Relaxed crystal structures

La4C3 (I-43d), relaxed in HSE06:
{"group": "I-43d", "cell": {"a": 8.507}, "sites": [["C", "12a", 0.375, 0, 0.25], ["La", "16c", 0.0359, 0.0359, 0.0359]]}
